Relaxed surfaces of Y (Fm-3m)

Miller indices refer to the conventional cell with roughly a = 5.1 Å. A slab's termination, or an adsorbate's site, needn't be the most stable one. Unless it was free, the lattice is the bulk crystal's, which may come from another functional.

A (100) slab (Y6), relaxed in r2SCAN:
6
Lattice="3.6062 0 0 0 3.6062 0 0 0 28.0498" pbc="T T F"
Y 0 0 7.845
Y 1.803 1.803 10.207
Y 0 0 12.771
Y 1.803 1.803 15.278
Y 0 0 17.843
Y 1.803 1.803 20.205

A (111) slab (Y5), relaxed in r2SCAN:
5
Lattice="3.6062 0 0 -1.8031 3.1231 0 0 0 27.0778" pbc="T T F"
Y 0 0 7.713
Y 0 2.082 10.557
Y 1.803 1.041 13.539
Y 0 0 16.521
Y 0 2.082 19.364

A (311) slab (Y20), relaxed in r2SCAN:
20
Lattice="3.6062 0 0 0 11.9604 0 0 0 30.6768" pbc="T T F"
Y 0 11.891 8.004
Y 1.803 9.115 9.12
Y 0 3.22 9.298
Y 1.803 0.571 10.741
Y 0 6.49 10.856
Y 0 9.724 12.159
Y 1.803 3.805 12.275
Y 0 1.079 13.812
Y 1.803 7.051 13.834
Y 1.803 10.347 15.274
Y 0 4.332 15.403
Y 0 7.627 16.843
Y 1.803 1.639 16.865
Y 0 10.874 18.402
Y 1.803 4.955 18.518
Y 1.803 8.188 19.821
Y 0 2.147 19.936
Y 1.803 11.458 21.379
Y 0 5.563 21.557
Y 1.803 2.787 22.673

A (331) slab (Y26), relaxed in r2SCAN:
26
Lattice="3.6062 0 0 0 15.719 0 0 0 30.51" pbc="T T F"
Y 0 15.296 7.948
Y 1.803 2.656 8.75
Y 0 10.849 8.964
Y 0 5.892 9.808
Y 1.803 13.552 10.296
Y 0 0.801 11.123
Y 1.803 8.736 11.212
Y 1.803 3.825 12.113
Y 0 11.493 12.451
Y 0 6.633 13.382
Y 1.803 14.434 13.611
Y 0 1.714 14.548
Y 1.803 9.439 14.777
Y 1.803 4.626 15.734
Y 0 12.35 15.962
Y 1.803 15.349 16.899
Y 0 7.432 17.128
Y 0 2.571 18.059
Y 1.803 10.239 18.397
Y 1.803 5.329 19.298
Y 0 13.263 19.387
Y 1.803 0.512 20.215
Y 0 8.173 20.702
Y 0 3.216 21.546
Y 1.803 11.408 21.76
Y 0 14.488 22.562
